Relaxed structures from a DFT study of the etch step (*O)2SiF2 + HF(g) + HF(g) → (*O)SiF3 + *OH + HF(g) (HF breaking the Si-O back bond, with a second HF as the proton's relay) on amorphous SiO2 with 4.1 OH per nm²

They can include metastable forms and reference structures, such as a clean host or a free molecule. Learned potentials proposed many of the starting structures, and made any amorphous part.

A slab (F3H11O58Si29), relaxed in r2SCAN+rVV10 with the first 34 atoms held:
101
Lattice="12.0481 0 0 -0.1842 12.0409 0 0 0 25" pbc="T T F"
H 6.495 8.504 6
H 1.397 2.37 6.221
H 5.891 4.253 6.189
H 11.44 11.547 6.235
O 0.269 11.591 6.618
O 0.771 2.226 6.933
O 8.161 3.645 7.092
H 10.633 4.226 7.212
Si 6.606 3.958 7.436
Si 6.571 8.685 7.449
Si 0.771 0.764 7.654
O 7.192 10.182 7.744
H 2.94 4.14 7.884
Si 9.444 3.98 8.027
O 5.941 2.668 8.148
O 7.549 7.546 8.092
O 5.076 8.57 8.086
O 2.237 0.405 8.21
O 6.488 5.182 8.481
O 9.145 0.083 8.704
O 11.695 0.874 8.784
O 9.067 5.368 8.81
O 3.884 10.753 8.875
O 9.703 2.679 8.951
Si 7.654 6.183 8.968
Si 7.948 10.878 9.001
Si 3.326 0.06 9.347
Si 10.2 1.178 9.301
Si 4.285 9.267 9.312
O 8.806 9.659 9.647
O 2.968 8.441 9.835
O 6.863 11.426 10.101
O 5.329 9.28 10.562
O 2.308 11.819 10.685
Si 3.015 4.301 9.333
O 3.016 5.896 9.475
O 4.472 1.164 9.659
Si 5.366 2.514 9.672
O 4.385 3.748 9.987
O 1.804 3.61 10.16
O 7.277 6.446 10.518
Si 2.841 7.026 10.584
O 6.519 2.62 10.829
O 10.33 1.078 10.901
Si 9.194 9.456 11.215
O 1.398 6.801 11.291
O 11.711 3.269 11.52
O 10.686 9.952 11.501
O 4.125 7.045 11.594
Si 1.276 3.324 11.667
O 8.978 7.936 11.713
Si 7.106 11.472 11.713
O 9.041 3.168 11.765
Si 10.45 2.347 11.909
Si 7.619 7.099 11.942
Si 4.939 8.424 11.917
Si 7.611 2.429 12.02
Si 1.987 0.297 12.128
O 7.937 0.852 12.078
O 8.179 10.344 12.091
O 1.931 1.928 12.208
O 0.309 11.793 12.315
O 6.385 8.008 12.521
O 1.633 4.586 12.652
O 5.86 11.278 12.728
Si 1.139 6.141 12.76
Si 11.44 10.567 12.791
O 3.953 9.282 12.856
O 7.8 5.957 13.082
O 11.669 6.218 13.346
O 0.287 9.337 13.335
O 2.723 11.641 13.269
O 10.735 1.813 13.393
O 7.195 2.794 13.552
O 1.957 7.17 13.732
O 10.399 11.203 13.877
Si 3.353 10.312 13.959
Si 1.192 8.471 14.371
Si 5.959 11.284 14.384
Si 10.356 0.677 14.475
Si 7.328 5.946 14.608
O 9.711 7.437 14.627
F 5.972 5.173 14.788
Si 11.158 6.708 14.836
H 7.105 9.425 14.767
O 6.274 0.749 14.905
O 8.825 0.982 14.88
Si 7.456 1.843 14.878
O 2.299 9.51 14.901
O 7.178 10.372 14.924
O 4.546 10.743 14.933
H 9.581 8.249 15.125
F 7.054 7.374 15.221
O 0.153 7.825 15.436
F 8.361 5.199 15.523
O 11.358 0.913 15.722
O 11.14 5.477 15.868
H 10.345 4.947 15.957
O 7.442 2.734 16.218
H 6.747 3.387 16.317
H 11.377 0.283 16.442
